Relaxed crystal structures

AgBiF4 (P4/mmm), relaxed in r2SCAN0:
{"group": "P4/mmm", "cell": {"a": 3.941, "c": 5.813}, "sites": [["Ag", "1a", 0, 0, 0], ["Bi", "1d", 0.5, 0.5, 0.5], ["F", "4i", 0, 0.5, 0.2758]]}

Ag8Bi7GaF32 (C2/m), relaxed in r2SCAN0:
{"group": "C2/m", "cell": {"a": 11.662, "b": 15.466, "c": 9.8, "beta": 125.65}, "sites": [["Ag", "8j", 0.1193, 0.3822, 0.7469], ["Ag", "8j", 0.1285, 0.1301, 0.7575], ["Bi", "2a", 0, 0, 0], ["Bi", "4f", 0.25, 0.25, 0.5], ["Bi", "4g", 0, 0.2559, 0], ["Bi", "4i", 0.23, 0, 0.4999], ["Ga", "2b", 0, 0.5, 0], ["F", "4i", 0.0128, 0, 0.2417], ["F", "4i", 0.1645, 0, 0.6591], ["F", "4i", 0.2354, 0, 0.2219], ["F", "4i", 0.4365, 0, 0.7708], ["F", "8j", 0.007, 0.2621, 0.2415], ["F", "8j", 0.1051, 0.1355, 0.9954], ["F", "8j", 0.1203, 0.4083, 0.0296], ["F", "8j", 0.1255, 0.1309, 0.4774], ["F", "8j", 0.1362, 0.3755, 0.498], ["F", "8j", 0.2318, 0.2511, 0.2461]]}

Ag8Bi7ScF32 (I4/mmm), relaxed in r2SCAN0:
{"group": "I4/mmm", "cell": {"a": 11.02, "c": 11.644}, "sites": [["Ag", "16n", 0, 0.2452, 0.2505], ["Bi", "2a", 0, 0, 0], ["Bi", "4c", 0, 0.5, 0], ["Bi", "8h", 0.2551, 0.2551, 0], ["Sc", "2b", 0, 0, 0.5], ["F", "16m", 0.1152, 0.1152, 0.3953], ["F", "16m", 0.1264, 0.1264, 0.1116], ["F", "32o", 0.124, 0.3729, 0.387]]}

Ag8Bi7NbF32 (I4/mmm), relaxed in r2SCAN0:
{"group": "I4/mmm", "cell": {"a": 11.038, "c": 11.645}, "sites": [["Ag", "16n", 0, 0.2458, 0.2505], ["Bi", "2a", 0, 0, 0], ["Bi", "4c", 0, 0.5, 0], ["Bi", "8h", 0.2542, 0.2542, 0], ["Nb", "2b", 0, 0, 0.5], ["F", "16m", 0.1167, 0.1167, 0.3939], ["F", "16m", 0.1262, 0.1262, 0.1117], ["F", "32o", 0.1242, 0.3732, 0.3872]]}

Ag8Bi7RuF32 (I4/mmm), relaxed in r2SCAN0:
{"group": "I4/mmm", "cell": {"a": 11.062, "c": 11.633}, "sites": [["Ag", "16n", 0, 0.2467, 0.2503], ["Bi", "2a", 0, 0, 0], ["Bi", "4c", 0, 0.5, 0], ["Bi", "8h", 0.2536, 0.2536, 0], ["Ru", "2b", 0, 0, 0.5], ["F", "16m", 0.1186, 0.1186, 0.3925], ["F", "16m", 0.126, 0.126, 0.1116], ["F", "32o", 0.1243, 0.3736, 0.3873]]}

Ag8Bi7OsF32 (C2/m), relaxed in r2SCAN0:
{"group": "C2/m", "cell": {"a": 11.635, "b": 15.565, "c": 9.744, "beta": 125.58}, "sites": [["Ag", "8j", 0.1214, 0.3808, 0.7504], ["Ag", "8j", 0.126, 0.1283, 0.7525], ["Bi", "2a", 0, 0, 0], ["Bi", "4f", 0.25, 0.25, 0.5], ["Bi", "4g", 0, 0.2534, 0], ["Bi", "4i", 0.2385, 0, 0.5005], ["Os", "2b", 0, 0.5, 0], ["F", "4i", 0.0137, 0, 0.2465], ["F", "4i", 0.2013, 0, 0.6905], ["F", "4i", 0.2348, 0, 0.2281], ["F", "4i", 0.4599, 0, 0.7663], ["F", "8j", 0.0097, 0.2582, 0.2453], ["F", "8j", 0.1066, 0.1323, 0.9956], ["F", "8j", 0.1157, 0.3975, 0.0167], ["F", "8j", 0.1299, 0.1287, 0.4843], ["F", "8j", 0.1363, 0.3749, 0.4993], ["F", "8j", 0.2334, 0.2509, 0.2456]]}

Ag8Bi7VF32 (I4/mmm), relaxed in r2SCAN0:
{"group": "I4/mmm", "cell": {"a": 10.977, "c": 11.641}, "sites": [["Ag", "16n", 0, 0.2431, 0.2511], ["Bi", "2a", 0, 0, 0], ["Bi", "4c", 0, 0.5, 0], ["Bi", "8h", 0.2569, 0.2569, 0], ["V", "2b", 0, 0, 0.5], ["F", "16m", 0.1117, 0.1117, 0.3977], ["F", "16m", 0.1269, 0.1269, 0.1115], ["F", "32o", 0.1238, 0.3722, 0.3866]]}

Ag8Bi7TiF32 (I4/mmm), relaxed in r2SCAN0:
{"group": "I4/mmm", "cell": {"a": 10.998, "c": 11.64}, "sites": [["Ag", "16n", 0, 0.2439, 0.2509], ["Bi", "2a", 0, 0, 0], ["Bi", "4c", 0, 0.5, 0], ["Bi", "8h", 0.256, 0.256, 0], ["Ti", "2b", 0, 0, 0.5], ["F", "16m", 0.1134, 0.1134, 0.397], ["F", "16m", 0.1266, 0.1266, 0.1117], ["F", "32o", 0.1238, 0.3725, 0.3868]]}

Ag8Bi7CrF32 (C2/m), relaxed in r2SCAN0:
{"group": "C2/m", "cell": {"a": 11.656, "b": 15.482, "c": 9.793, "beta": 125.6}, "sites": [["Ag", "8j", 0.1198, 0.382, 0.7478], ["Ag", "8j", 0.1281, 0.13, 0.7567], ["Bi", "2a", 0, 0, 0], ["Bi", "4f", 0.25, 0.25, 0.5], ["Bi", "4g", 0, 0.2556, 0], ["Bi", "4i", 0.2307, 0, 0.4996], ["Cr", "2b", 0, 0.5, 0], ["F", "4i", 0.013, 0, 0.2423], ["F", "4i", 0.1677, 0, 0.6617], ["F", "4i", 0.2353, 0, 0.2223], ["F", "4i", 0.4385, 0, 0.7702], ["F", "8j", 0.0072, 0.2617, 0.2419], ["F", "8j", 0.1052, 0.1351, 0.9955], ["F", "8j", 0.1204, 0.4067, 0.0285], ["F", "8j", 0.126, 0.1307, 0.4779], ["F", "8j", 0.1361, 0.3754, 0.498], ["F", "8j", 0.2319, 0.251, 0.2461]]}

Ag8Bi7MoF32 (C2/m), relaxed in r2SCAN0:
{"group": "C2/m", "cell": {"a": 11.631, "b": 15.585, "c": 9.763, "beta": 125.48}, "sites": [["Ag", "8j", 0.1219, 0.3798, 0.7494], ["Ag", "8j", 0.1255, 0.1287, 0.7516], ["Bi", "2a", 0, 0, 0], ["Bi", "4f", 0.25, 0.25, 0.5], ["Bi", "4g", 0, 0.253, 0], ["Bi", "4i", 0.2372, 0, 0.4986], ["Mo", "2b", 0, 0.5, 0], ["F", "4i", 0.0126, 0, 0.245], ["F", "4i", 0.199, 0, 0.6873], ["F", "4i", 0.235, 0, 0.2268], ["F", "4i", 0.4565, 0, 0.7621], ["F", "8j", 0.0098, 0.2586, 0.2452], ["F", "8j", 0.1065, 0.1324, 0.9955], ["F", "8j", 0.1187, 0.3958, 0.0198], ["F", "8j", 0.1295, 0.129, 0.4836], ["F", "8j", 0.1363, 0.375, 0.4989], ["F", "8j", 0.2334, 0.2502, 0.2463]]}

Ag8Bi7IrF32 (C2/m), no spin, relaxed in r2SCAN0:
{"group": "C2/m", "cell": {"a": 11.635, "b": 15.556, "c": 9.757, "beta": 125.41}, "sites": [["Ag", "8j", 0.1204, 0.3813, 0.7486], ["Ag", "8j", 0.1266, 0.1293, 0.7533], ["Bi", "2a", 0, 0, 0], ["Bi", "4f", 0.25, 0.25, 0.5], ["Bi", "4g", 0, 0.2536, 0], ["Bi", "4i", 0.2336, 0, 0.4981], ["Ir", "2b", 0, 0.5, 0], ["F", "4i", 0.0135, 0, 0.245], ["F", "4i", 0.1817, 0, 0.6727], ["F", "4i", 0.2346, 0, 0.2251], ["F", "4i", 0.4508, 0, 0.7661], ["F", "8j", 0.0087, 0.2597, 0.244], ["F", "8j", 0.106, 0.1331, 0.9952], ["F", "8j", 0.1188, 0.3998, 0.0221], ["F", "8j", 0.1279, 0.1298, 0.4803], ["F", "8j", 0.1364, 0.375, 0.4991], ["F", "8j", 0.2327, 0.2507, 0.2455]]}
